Relaxed point defects in MoB3 (R-3m)

Each is one defect in a periodic cell, named by the atoms that it adds and removes. Nearby atoms may have rearranged, and its site needn't be the most stable one. Unless it was free, the lattice is the bulk crystal's, which may come from another functional.

C in place of one B atom (B71CMo24), relaxed in r2SCAN:
96
Lattice="0 0 -9.3531 5.2049 9.0152 0 5.2049 -9.0152 0" pbc="T T T"
B 0.922 -1.45 -9.349
B 4.309 1.502 -9.35
B 3.477 2.999 -9.345
B 4.35 4.511 -9.35
B 4.354 7.524 -9.344
Mo 2.606 -4.507 -7.808
Mo 5.203 -3.006 -7.782
Mo 5.192 -0.007 -7.808
Mo 10.402 0.009 -7.762
Mo 2.602 1.502 -7.758
Mo 7.814 1.502 -7.788
Mo 2.603 4.509 -7.811
Mo 5.217 6.021 -7.781
B 4.343 -7.511 -6.23
B 6.061 -7.506 -6.218
B 3.471 -6.002 -6.233
B 6.938 -5.999 -6.232
B 4.333 -4.515 -6.234
B 6.077 -4.513 -6.237
B 1.746 -3.008 -6.233
B 3.462 -3.006 -6.237
B 6.948 -3.004 -6.238
B 8.666 -3.006 -6.237
B 0.872 -1.494 -6.228
B 4.333 -1.497 -6.236
B 6.075 -1.496 -6.237
B 9.534 -1.497 -6.23
B 1.725 -0.003 -6.212
B 3.473 -0.009 -6.23
B 6.931 -0.006 -6.238
B 8.675 -0.007 -6.233
B 4.347 1.501 -6.231
B 6.064 1.504 -6.242
B 3.475 3.015 -6.237
B 6.935 3.011 -6.24
B 4.335 4.502 -6.242
B 6.078 4.5 -6.238
Mo 5.204 -6.004 -4.658
Mo 5.205 -3.005 -4.692
Mo 2.604 -1.506 -4.659
Mo 7.801 -1.502 -4.662
Mo 2.604 1.506 -4.694
Mo 7.801 1.502 -4.691
Mo 5.205 3.005 -4.662
Mo 5.204 6.004 -4.695
B 4.335 -4.502 -3.111
B 6.078 -4.5 -3.115
B 3.475 -3.015 -3.116
B 6.935 -3.011 -3.113
B 4.347 -1.501 -3.122
B 6.064 -1.504 -3.111
B 1.725 0.003 -3.141
B 3.473 0.009 -3.123
B 6.931 0.006 -3.115
B 8.675 0.007 -3.12
B 0.872 1.494 -3.125
B 4.333 1.497 -3.117
B 6.075 1.496 -3.116
B 9.534 1.497 -3.123
B 1.746 3.008 -3.12
B 3.462 3.006 -3.117
B 6.948 3.004 -3.115
B 8.666 3.006 -3.116
B 4.333 4.515 -3.119
B 6.077 4.513 -3.116
B 3.471 6.002 -3.12
B 6.938 5.999 -3.121
B 4.343 7.511 -3.123
B 6.061 7.506 -3.135
Mo 5.217 -6.021 -1.573
Mo 2.602 -1.502 -1.596
Mo 7.814 -1.502 -1.565
Mo 10.402 -0.009 -1.591
Mo 5.203 3.006 -1.571
Mo 2.603 -4.509 -1.542
Mo 5.192 0.007 -1.545
Mo 2.606 4.507 -1.545
B 4.354 -7.524 -0.009
B 3.486 -6.025 0.001
B 4.35 -4.511 -0.003
B 6.067 -4.522 0.001
B 1.738 -2.98 0.001
B 3.477 -2.999 -0.008
B 6.938 -2.997 0.001
B 4.309 -1.502 -0.004
B 6.066 -1.508 0
C 1.738 0 0
B 3.391 0 0
B 6.943 0 0
B 8.669 0 0
B 0.922 1.45 -0.005
B 6.066 1.508 0
B 1.738 2.98 -0.001
B 6.938 2.997 -0.001
B 6.067 4.522 -0.001
B 3.486 6.025 -0.001
